Relaxed surfaces of Ti5ZnSb2 (I4/mcm)

Miller indices refer to the conventional cell with roughly a = 10.5 Å, c = 5.2 Å. A slab's termination, or an adsorbate's site, needn't be the most stable one. Unless it was free, the lattice is the bulk crystal's, which may come from another functional.

A (001) slab (12 Sb, 30 Ti and 6 Zn atoms), relaxed in r2SCAN:
48
Lattice="10.4265 0 0 0 10.4265 0 0 0 22.458" pbc="T T F"
Ti 0 5.213 7.393
Zn 0 0 7.513
Sb 3.492 1.727 8.468
Sb 8.645 3.448 8.466
Sb 1.781 6.979 8.466
Sb 6.935 8.699 8.468
Ti 8.14 0.76 8.844
Ti 0.777 2.374 8.764
Ti 2.832 4.432 8.84
Ti 7.594 5.994 8.84
Ti 9.649 8.053 8.764
Ti 2.286 9.667 8.844
Ti 5.98 2.926 8.913
Ti 4.447 7.5 8.913
Ti 5.213 0 9.694
Ti 0 5.213 9.845
Zn 5.213 5.213 9.843
Zn 0 0 9.981
Ti 2.262 0.83 11.229
Sb 6.828 1.589 11.229
Ti 9.558 2.236 11.229
Ti 4.407 2.955 11.229
Sb 1.649 3.522 11.229
Ti 7.452 4.377 11.229
Ti 2.974 6.05 11.229
Sb 8.778 6.904 11.229
Ti 6.02 7.471 11.229
Ti 0.868 8.19 11.229
Sb 3.598 8.837 11.229
Ti 8.164 9.596 11.229
Zn 0 0 12.477
Ti 0 5.213 12.613
Zn 5.213 5.213 12.615
Ti 5.213 0 12.764
Ti 5.98 2.926 13.545
Ti 4.447 7.5 13.545
Ti 8.14 0.76 13.614
Ti 2.832 4.432 13.618
Ti 7.594 5.994 13.618
Ti 2.286 9.667 13.614
Ti 0.777 2.374 13.694
Ti 9.649 8.053 13.694
Sb 3.492 1.727 13.99
Sb 8.645 3.448 13.992
Sb 1.781 6.979 13.992
Sb 6.935 8.699 13.99
Zn 0 0 14.945
Ti 0 5.213 15.065

A (001) slab with CO added as an adsorbate (1 C, 1 O, 12 Sb, 30 Ti and 6 Zn atoms), relaxed in r2SCAN with the first 30 atoms held:
50
Lattice="10.4265 0 0 0 10.4265 0 0 0 22.458" pbc="T T F"
Ti 0 5.213 6.143
Zn 0 0 6.263
Sb 3.492 1.727 7.218
Sb 8.645 3.448 7.216
Sb 1.781 6.979 7.216
Sb 6.935 8.699 7.218
Ti 0.777 2.374 7.514
Ti 9.649 8.053 7.514
Ti 8.14 0.76 7.594
Ti 2.832 4.432 7.59
Ti 7.594 5.994 7.59
Ti 2.286 9.667 7.594
Ti 5.98 2.926 7.663
Ti 4.447 7.5 7.663
Ti 5.213 0 8.444
Ti 0 5.213 8.595
Zn 5.213 5.213 8.593
Zn 0 0 8.731
Ti 2.262 0.83 9.979
Sb 6.828 1.589 9.979
Ti 9.558 2.236 9.979
Ti 4.407 2.955 9.979
Sb 1.649 3.522 9.979
Ti 7.452 4.377 9.979
Ti 2.974 6.05 9.979
Sb 8.778 6.904 9.979
Ti 6.02 7.471 9.979
Ti 0.868 8.19 9.979
Sb 3.598 8.837 9.979
Ti 8.164 9.596 9.979
Zn 5.209 5.202 11.027
Zn 10.422 0.002 11.218
Ti 10.412 5.203 11.389
Ti 5.221 10.425 11.531
Ti 8.168 0.771 12.377
Ti 0.712 2.372 12.446
Ti 4.563 7.281 12.433
Ti 2.235 9.614 12.364
Ti 5.851 3.192 12.516
Ti 7.283 5.94 12.468
Ti 9.698 8.062 12.456
Sb 3.407 1.675 12.622
Ti 3.225 4.531 12.598
Sb 8.583 3.474 12.686
Sb 1.826 6.93 12.698
Sb 6.974 8.71 12.703
C 5.293 5.354 13.132
Zn 10.418 0.004 13.693
Ti 10.406 5.212 13.802
O 4.768 4.269 13.851

A (001) slab with CO added as an adsorbate (1 C, 1 O, 12 Sb, 30 Ti and 6 Zn atoms), relaxed in r2SCAN with the first 30 atoms held:
50
Lattice="10.4265 0 0 0 10.4265 0 0 0 22.458" pbc="T T F"
Ti 0 5.213 6.143
Zn 0 0 6.263
Sb 3.492 1.727 7.218
Sb 8.645 3.448 7.216
Sb 1.781 6.979 7.216
Sb 6.935 8.699 7.218
Ti 0.777 2.374 7.514
Ti 9.649 8.053 7.514
Ti 8.14 0.76 7.594
Ti 2.832 4.432 7.59
Ti 7.594 5.994 7.59
Ti 2.286 9.667 7.594
Ti 5.98 2.926 7.663
Ti 4.447 7.5 7.663
Ti 5.213 0 8.444
Ti 0 5.213 8.595
Zn 5.213 5.213 8.593
Zn 0 0 8.731
Ti 2.262 0.83 9.979
Sb 6.828 1.589 9.979
Ti 9.558 2.236 9.979
Ti 4.407 2.955 9.979
Sb 1.649 3.522 9.979
Ti 7.452 4.377 9.979
Ti 2.974 6.05 9.979
Sb 8.778 6.904 9.979
Ti 6.02 7.471 9.979
Ti 0.868 8.19 9.979
Sb 3.598 8.837 9.979
Ti 8.164 9.596 9.979
Zn 10.417 10.422 11.23
Zn 5.181 5.204 11.366
Ti 10.42 5.239 11.37
Ti 5.275 10.365 11.475
Ti 5.979 2.943 12.294
Ti 7.517 6.001 12.326
Ti 4.449 7.494 12.318
Ti 8.123 0.748 12.375
Ti 9.623 8.069 12.435
Ti 2.276 9.689 12.367
Ti 2.845 4.419 12.531
Sb 3.573 1.662 12.638
Ti 0.805 2.327 12.591
Sb 1.748 7.021 12.606
Sb 8.651 3.466 12.706
Sb 6.936 8.683 12.785
Zn 10.391 10.389 13.731
Ti 0.154 5.084 13.902
C 1.456 3.496 13.956
O 2.088 4.515 14.499

A (001) slab (12 Sb, 30 Ti and 6 Zn atoms), relaxed in r2SCAN with the first 30 atoms held:
48
Lattice="10.4265 0 0 0 10.4265 0 0 0 22.458" pbc="T T F"
Ti 0 5.213 6.143
Zn 0 0 6.263
Sb 3.492 1.727 7.218
Sb 8.645 3.448 7.216
Sb 1.781 6.979 7.216
Sb 6.935 8.699 7.218
Ti 0.777 2.374 7.514
Ti 9.649 8.053 7.514
Ti 8.14 0.76 7.594
Ti 2.832 4.432 7.59
Ti 7.594 5.994 7.59
Ti 2.286 9.667 7.594
Ti 5.98 2.926 7.663
Ti 4.447 7.5 7.663
Ti 5.213 0 8.444
Ti 0 5.213 8.595
Zn 5.213 5.213 8.593
Zn 0 0 8.731
Ti 2.262 0.83 9.979
Sb 6.828 1.589 9.979
Ti 9.558 2.236 9.979
Ti 4.407 2.955 9.979
Sb 1.649 3.522 9.979
Ti 7.452 4.377 9.979
Ti 2.974 6.05 9.979
Sb 8.778 6.904 9.979
Ti 6.02 7.471 9.979
Ti 0.868 8.19 9.979
Sb 3.598 8.837 9.979
Ti 8.164 9.596 9.979
Zn 10.422 0.004 11.226
Zn 5.226 5.22 11.361
Ti 10.416 5.188 11.379
Ti 5.194 0.017 11.508
Ti 5.979 2.926 12.296
Ti 2.873 4.448 12.329
Ti 4.426 7.499 12.298
Ti 8.129 0.779 12.367
Ti 0.755 2.344 12.413
Ti 7.629 6.017 12.402
Ti 2.277 9.666 12.373
Ti 9.622 8.058 12.461
Sb 3.477 1.737 12.735
Sb 1.75 6.967 12.724
Sb 6.906 8.72 12.737
Sb 8.644 3.463 12.787
Zn 10.404 10.423 13.701
Ti 10.054 5.579 13.85

A (001) slab (12 Sb, 30 Ti and 6 Zn atoms), relaxed in HSE06+D4 with the first 30 atoms held:
48
Lattice="10.4265 0 0 0 10.4265 0 0 0 22.458" pbc="T T F"
Ti 0 5.213 6.143
Zn 0 0 6.263
Sb 3.492 1.727 7.218
Sb 8.645 3.448 7.216
Sb 1.781 6.979 7.216
Sb 6.935 8.699 7.218
Ti 0.777 2.374 7.514
Ti 9.649 8.053 7.514
Ti 8.14 0.76 7.594
Ti 2.832 4.432 7.59
Ti 7.594 5.994 7.59
Ti 2.286 9.667 7.594
Ti 5.98 2.926 7.663
Ti 4.447 7.5 7.663
Ti 5.213 0 8.444
Ti 0 5.213 8.595
Zn 5.213 5.213 8.593
Zn 0 0 8.731
Ti 2.262 0.83 9.979
Sb 6.828 1.589 9.979
Ti 9.558 2.236 9.979
Ti 4.407 2.955 9.979
Sb 1.649 3.522 9.979
Ti 7.452 4.377 9.979
Ti 2.974 6.05 9.979
Sb 8.778 6.904 9.979
Ti 6.02 7.471 9.979
Ti 0.868 8.19 9.979
Sb 3.598 8.837 9.979
Ti 8.164 9.596 9.979
Zn 10.418 0.006 11.238
Zn 5.223 5.217 11.399
Ti 10.412 5.183 11.358
Ti 5.188 0.018 11.462
Ti 8.102 0.79 12.329
Ti 5.99 2.902 12.265
Ti 2.829 4.45 12.315
Ti 4.405 7.508 12.269
Ti 2.294 9.652 12.322
Ti 0.766 2.401 12.387
Ti 7.659 6.022 12.39
Ti 9.602 8.019 12.429
Sb 3.463 1.734 12.643
Sb 6.905 8.72 12.639
Sb 8.642 3.46 12.711
Sb 1.734 6.974 12.668
Zn 10.389 10.42 13.718
Ti 10.152 5.461 13.808

A (001) slab with CO added as an adsorbate (1 C, 1 O, 12 Sb, 30 Ti and 6 Zn atoms), relaxed in HSE06+D4 with the first 30 atoms held:
50
Lattice="10.4265 0 0 0 10.4265 0 0 0 22.458" pbc="T T F"
Ti 0 5.213 6.143
Zn 0 0 6.263
Sb 3.492 1.727 7.218
Sb 8.645 3.448 7.216
Sb 1.781 6.979 7.216
Sb 6.935 8.699 7.218
Ti 0.777 2.374 7.514
Ti 9.649 8.053 7.514
Ti 8.14 0.76 7.594
Ti 2.832 4.432 7.59
Ti 7.594 5.994 7.59
Ti 2.286 9.667 7.594
Ti 5.98 2.926 7.663
Ti 4.447 7.5 7.663
Ti 5.213 0 8.444
Ti 0 5.213 8.595
Zn 5.213 5.213 8.593
Zn 0 0 8.731
Ti 2.262 0.83 9.979
Sb 6.828 1.589 9.979
Ti 9.558 2.236 9.979
Ti 4.407 2.955 9.979
Sb 1.649 3.522 9.979
Ti 7.452 4.377 9.979
Ti 2.974 6.05 9.979
Sb 8.778 6.904 9.979
Ti 6.02 7.471 9.979
Ti 0.868 8.19 9.979
Sb 3.598 8.837 9.979
Ti 8.164 9.596 9.979
Zn 5.213 5.202 10.993
Zn 10.424 0 11.207
Ti 10.41 5.204 11.408
Ti 5.216 0.004 11.49
Ti 8.159 0.761 12.345
Ti 2.249 9.623 12.336
Ti 0.743 2.303 12.373
Ti 7.25 5.944 12.427
Ti 4.532 7.269 12.379
Ti 9.655 8.13 12.401
Ti 5.866 3.21 12.473
Sb 3.424 1.683 12.551
Sb 8.608 3.467 12.623
Ti 3.276 4.549 12.572
Sb 1.789 6.944 12.647
Sb 6.943 8.709 12.624
C 5.279 5.349 13.097
Zn 10.401 0 13.722
O 4.787 4.253 13.818
Ti 10.401 5.203 13.821
